Relaxed point defects in YTlTe2 (R-3m)

Each is one defect in a periodic cell, named by the atoms that it adds and removes. Nearby atoms may have rearranged, and its site needn't be the most stable one. Unless it was free, the lattice is the bulk crystal's, which may come from another functional.

Zr in place of one Y atom (Te24Tl12Y11Zr, charge -1, atomic moments summing to 1.2 μB), relaxed in r2SCAN+rVV10:
48
Lattice="-8.8281 2.5485 -8.0863 -2.207 -8.9196 -8.0863 -11.0352 1.2742 8.0863" pbc="T T T"
Tl -11.029 -3.806 -12.117
Te -11.018 -6.364 -9.826
Te -6.61 -6.378 -9.831
Te -13.228 -2.535 -9.821
Te -8.827 -2.541 -9.828
Y -17.743 -5.098 -8.094
Y -13.249 -5.088 -8.087
Y -8.814 -5.093 -8.07
Y -4.397 -5.132 -8.087
Y -15.449 -1.277 -8.087
Y -10.995 -1.202 -8.078
Y -6.64 -1.246 -8.086
Te -15.471 -3.831 -6.352
Te -8.81 -7.654 -6.344
Te -4.34 -7.676 -6.338
Te -19.92 -3.857 -6.333
Te -11.029 -3.81 -6.342
Te -6.6 -3.813 -6.332
Te -13.242 -0.001 -6.313
Te -8.813 0.078 -6.337
Tl -15.47 -6.374 -4.058
Tl -11.038 -6.376 -4.08
Tl -17.688 -2.57 -4.064
Tl -6.592 -6.378 -4.041
Tl -13.256 -2.58 -4.048
Tl -8.816 -2.524 -4.041
Tl -4.383 -2.535 -4.025
Tl -15.48 1.274 -4.047
Tl -11.033 1.274 -4.008
Tl -6.6 1.27 -4.032
Te -13.259 -5.18 -1.75
Te -8.828 -5.102 -1.775
Te -15.472 -1.291 -1.755
Te -2.152 -1.247 -1.755
Te -11.043 -1.295 -1.747
Te -6.599 -1.271 -1.738
Te -17.732 2.572 -1.75
Te -13.262 2.55 -1.745
Y -11.076 -3.902 -0.01
Y -13.256 -0.011 -0.018
Y -8.822 -0.015 -0.002
Y -4.329 -0.006 0.005
Zr -0.001 -0.003 -0.001
Te -13.245 -2.563 1.74
Te -8.844 -2.569 1.733
Te -15.459 1.273 1.741
Te -11.052 1.262 1.736
Tl -11.043 -1.298 4.028

Zr in place of one Y atom (Te24Tl12Y11Zr, atomic moments summing to 0.6 μB), relaxed in r2SCAN+rVV10:
48
Lattice="-8.8281 2.5485 -8.0863 -2.207 -8.9196 -8.0863 -11.0352 1.2742 8.0863" pbc="T T T"
Tl -11.029 -3.811 -12.113
Te -11.024 -6.366 -9.824
Te -6.617 -6.38 -9.828
Te -13.226 -2.533 -9.822
Te -8.833 -2.543 -9.826
Y -17.704 -5.094 -8.095
Y -13.245 -5.094 -8.086
Y -8.815 -5.093 -8.07
Y -4.401 -5.124 -8.088
Y -15.449 -1.277 -8.087
Y -6.635 -1.255 -8.086
Y -11.019 -1.23 -8.076
Zr -8.828 2.546 -8.087
Te -4.331 -7.689 -6.374
Te -19.937 -3.868 -6.359
Te -15.473 -3.832 -6.351
Te -8.819 0.089 -6.372
Te -8.812 -7.657 -6.336
Te -11.032 -3.808 -6.334
Te -6.6 -3.815 -6.331
Te -13.248 -0.003 -6.306
Tl -15.467 -6.377 -4.063
Tl -11.037 -6.376 -4.076
Tl -6.591 -6.378 -4.04
Tl -17.687 -2.568 -4.043
Tl -13.257 -2.58 -4.049
Tl -8.816 -2.524 -4.04
Tl -4.384 -2.535 -4.045
Tl -15.483 1.275 -4.047
Tl -11.034 1.272 -4.014
Tl -6.605 1.273 -4.027
Te -8.824 -5.101 -1.78
Te -15.471 -1.291 -1.758
Te -11.04 -1.296 -1.755
Te -13.259 2.553 -1.753
Te -13.252 -5.193 -1.718
Te -6.598 -1.272 -1.739
Te -2.132 -1.233 -1.729
Te -17.741 2.584 -1.714
Y -11.054 -3.874 -0.013
Y -13.257 -0.011 -0.018
Y -8.826 -0.009 -0.002
Y -4.367 -0.011 0.007
Te -13.239 -2.56 1.738
Te -8.846 -2.572 1.733
Te -15.454 1.276 1.74
Te -11.048 1.263 1.734
Tl -11.042 -1.292 4.024

Zr in place of one Y atom (Te46Tl23Y22Zr, charge +1), relaxed in r2SCAN+rVV10:
92
Lattice="-13.2422 2.5485 -8.0863 -11.0352 -11.4681 0 -13.2422 5.0969 8.0863" pbc="T T T"
Te -26.368 -7.703 -6.394
Te -22.178 -7.713 -6.402
Te -13.243 0.134 -6.386
Te -19.874 -3.843 -6.346
Te -17.652 0.004 -6.338
Tl -28.666 -6.383 -4.04
Tl -24.275 -6.362 -4.005
Tl -19.895 -6.393 -4.045
Tl -15.46 -6.374 -4.049
Tl -17.67 -2.555 -4.037
Tl -26.477 -2.541 -4.038
Tl -22.073 -2.543 -4.039
Tl -13.243 -2.518 -4.038
Tl -19.878 1.273 -4.035
Tl -15.465 1.271 -3.998
Tl -11.027 1.271 -4.001
Tl -6.622 1.275 -4.044
Te -30.911 -5.101 -1.759
Te -17.671 -5.111 -1.76
Te -13.237 -5.105 -1.765
Te -19.865 -8.931 -1.737
Te -15.442 -8.931 -1.741
Te -26.487 -5.095 -1.745
Te -22.076 -5.095 -1.743
Te -8.836 -5.115 -1.748
Te -28.691 -1.268 -1.743
Te -24.274 -1.263 -1.73
Te -19.873 -1.264 -1.734
Te -15.455 -1.278 -1.746
Te -11.029 -1.274 -1.743
Te -6.6 -1.273 -1.735
Te -17.665 2.55 -1.741
Te -13.245 2.547 -1.743
Te -26.486 2.563 -1.733
Te -22.09 2.571 -1.735
Y -8.83 -7.652 -0.007
Y -22.071 -7.645 0.001
Y -17.653 -7.649 -0.004
Y -13.237 -7.647 -0.013
Y -33.11 -3.824 -0.013
Y -28.695 -3.816 -0.008
Y -24.278 -3.818 0
Y -19.861 -3.821 -0.005
Y -15.455 -3.834 -0.013
Y -11.036 -3.828 -0.003
Y -6.623 -3.825 0.004
Y -30.898 0.003 -0.005
Y -26.484 0.005 0.003
Y -22.066 0.012 0.013
Y -17.661 -0.001 0.004
Y -13.244 -0.005 -0.001
Y -8.825 -0.006 0.008
Y -4.411 0.002 0.013
Zr -0.001 0.001 0
Y -28.691 3.831 0.007
Y -24.285 3.826 0.013
Y -19.869 3.827 0.004
Y -15.45 3.823 -0.001
Te -24.275 -6.369 1.743
Te -19.856 -6.371 1.741
Te -15.432 -6.392 1.734
Te -11.034 -6.385 1.732
Te -17.648 -2.558 1.734
Te -13.246 -2.559 1.73
Te -8.829 -2.554 1.742
Te -30.92 -2.549 1.733
Te -26.492 -2.548 1.743
Te -22.066 -2.544 1.746
Te -28.685 1.293 1.748
Te -15.445 1.273 1.743
Te -11.033 1.273 1.744
Te -22.079 5.11 1.741
Te -17.655 5.109 1.737
Te -24.284 1.284 1.765
Te -19.85 1.288 1.759
Te -6.61 1.28 1.759
Tl -26.494 -5.094 4
Tl -22.057 -5.093 3.997
Tl -17.643 -5.094 4.034
Tl -24.279 -1.304 4.037
Tl -19.851 -1.267 4.037
Tl -15.448 -1.279 4.038
Tl -11.043 -1.282 4.038
Tl -13.246 2.539 4.005
Tl -22.061 2.552 4.049
Tl -17.625 2.571 4.044
Tl -8.856 2.562 4.04
Te -19.869 -3.826 6.337
Te -17.646 0.021 6.345
Te -24.278 -3.955 6.386
Te -15.344 3.892 6.402
Te -11.153 3.881 6.394

Zr in place of one Y atom (Te24Tl12Y11Zr, charge +1), relaxed in HSE06:
48
Lattice="-8.8281 2.5485 -8.0863 -2.207 -8.9196 -8.0863 -11.0352 1.2742 8.0863" pbc="T T T"
Tl -11.036 -3.817 -12.095
Te -11.032 -6.372 -9.812
Te -6.611 -6.384 -9.81
Te -13.225 -2.526 -9.817
Te -8.833 -2.538 -9.808
Y -17.67 -5.099 -8.102
Y -13.246 -5.094 -8.088
Y -8.818 -5.096 -8.076
Y -4.408 -5.111 -8.088
Y -15.45 -1.277 -8.087
Y -11.033 -1.265 -8.069
Y -6.627 -1.266 -8.087
Zr -8.829 2.547 -8.086
Te -4.296 -7.712 -6.401
Te -19.978 -3.892 -6.413
Te -15.479 -3.83 -6.357
Te -8.825 0.132 -6.401
Te -8.813 -7.652 -6.343
Te -11.029 -3.813 -6.342
Te -6.602 -3.816 -6.341
Te -13.249 -0.006 -6.322
Tl -15.455 -6.376 -4.084
Tl -11.03 -6.372 -4.089
Tl -13.254 -2.577 -4.057
Tl -4.392 -2.538 -4.058
Tl -15.479 1.276 -4.055
Tl -6.595 -6.378 -4.032
Tl -17.678 -2.566 -4.03
Tl -8.818 -2.527 -4.033
Tl -11.044 1.268 -4.003
Tl -6.615 1.271 -4.006
Te -8.823 -5.098 -1.766
Te -13.247 -5.236 -1.688
Te -15.468 -1.287 -1.748
Te -11.042 -1.291 -1.745
Te -6.591 -1.273 -1.732
Te -2.091 -1.213 -1.673
Te -13.259 2.549 -1.746
Te -17.778 2.609 -1.688
Y -11.04 -3.839 -0.018
Y -13.254 -0.008 -0.012
Y -8.824 -0.009 -0.001
Y -4.402 -0.007 0.015
Te -13.239 -2.566 1.719
Te -8.847 -2.577 1.728
Te -15.459 1.28 1.723
Te -11.039 1.267 1.721
Tl -11.036 -1.287 4.005

Zr in place of one Y atom (Te24Tl12Y11Zr, charge -1, atomic moments summing to 1.1 μB), relaxed in HSE06:
48
Lattice="-8.8281 2.5485 -8.0863 -2.207 -8.9196 -8.0863 -11.0352 1.2742 8.0863" pbc="T T T"
Tl -11.029 -3.811 -12.125
Te -11.022 -6.366 -9.812
Te -6.614 -6.373 -9.819
Te -13.228 -2.54 -9.805
Te -8.824 -2.545 -9.82
Y -17.754 -5.099 -8.092
Y -13.249 -5.09 -8.087
Y -8.819 -5.095 -8.069
Y -4.395 -5.134 -8.087
Y -15.45 -1.277 -8.087
Y -10.988 -1.193 -8.084
Y -6.641 -1.244 -8.087
Zr -8.829 2.544 -8.087
Te -8.812 -7.658 -6.36
Te -4.337 -7.674 -6.35
Te -15.467 -3.833 -6.369
Te -11.035 -3.809 -6.36
Te -6.601 -3.815 -6.351
Te -8.812 0.075 -6.351
Te -19.917 -3.857 -6.341
Te -13.239 -0.002 -6.331
Tl -11.04 -6.376 -4.074
Tl -17.689 -2.57 -4.073
Tl -15.465 -6.375 -4.048
Tl -6.59 -6.381 -4.046
Tl -13.256 -2.583 -4.042
Tl -8.817 -2.522 -4.046
Tl -4.383 -2.533 -4.017
Tl -15.483 1.277 -4.042
Tl -11.032 1.274 -4.014
Tl -6.605 1.272 -4.041
Te -8.832 -5.101 -1.758
Te -13.26 -5.18 -1.736
Te -15.471 -1.29 -1.738
Te -11.037 -1.295 -1.729
Te -6.604 -1.27 -1.72
Te -2.153 -1.248 -1.749
Te -17.735 2.572 -1.737
Te -13.26 2.553 -1.728
Y -11.084 -3.91 -0.005
Y -13.253 -0.01 -0.019
Y -8.822 -0.014 -0.002
Y -4.316 -0.004 0.002
Te -13.247 -2.559 1.732
Te -8.844 -2.564 1.715
Te -15.457 1.271 1.731
Te -11.049 1.262 1.722
Tl -11.042 -1.292 4.037

Zr in place of one Y atom (Te24Tl12Y11Zr, atomic moments summing to 0.6 μB), relaxed in HSE06:
48
Lattice="-8.8281 2.5485 -8.0863 -2.207 -8.9196 -8.0863 -11.0352 1.2742 8.0863" pbc="T T T"
Tl -11.028 -3.812 -12.112
Te -11.023 -6.367 -9.809
Te -6.618 -6.378 -9.81
Te -13.225 -2.532 -9.808
Te -8.831 -2.545 -9.811
Y -17.705 -5.093 -8.096
Y -13.245 -5.094 -8.087
Y -8.816 -5.094 -8.068
Y -4.399 -5.124 -8.087
Y -15.45 -1.279 -8.086
Y -6.635 -1.254 -8.085
Y -11.017 -1.229 -8.076
Zr -8.827 2.547 -8.086
Te -4.331 -7.687 -6.38
Te -19.932 -3.867 -6.37
Te -15.472 -3.832 -6.365
Te -8.82 0.086 -6.378
Te -8.811 -7.657 -6.348
Te -11.033 -3.807 -6.349
Te -6.602 -3.816 -6.344
Te -13.245 -0.004 -6.322
Tl -15.466 -6.376 -4.061
Tl -11.035 -6.374 -4.079
Tl -6.594 -6.377 -4.037
Tl -17.683 -2.567 -4.041
Tl -13.255 -2.576 -4.05
Tl -8.816 -2.526 -4.038
Tl -4.387 -2.536 -4.045
Tl -15.479 1.274 -4.048
Tl -11.035 1.272 -4.012
Tl -6.604 1.273 -4.026
Te -8.826 -5.099 -1.763
Te -13.251 -5.189 -1.707
Te -15.469 -1.289 -1.742
Te -11.038 -1.296 -1.738
Te -6.597 -1.274 -1.721
Te -2.137 -1.235 -1.715
Te -17.739 2.583 -1.705
Te -13.26 2.554 -1.738
Y -11.055 -3.873 -0.01
Y -13.254 -0.01 -0.019
Y -8.825 -0.01 -0.001
Y -4.366 -0.011 0.01
Te -13.24 -2.558 1.726
Te -8.846 -2.57 1.721
Te -15.452 1.276 1.725
Te -11.047 1.265 1.721
Tl -11.043 -1.291 4.026
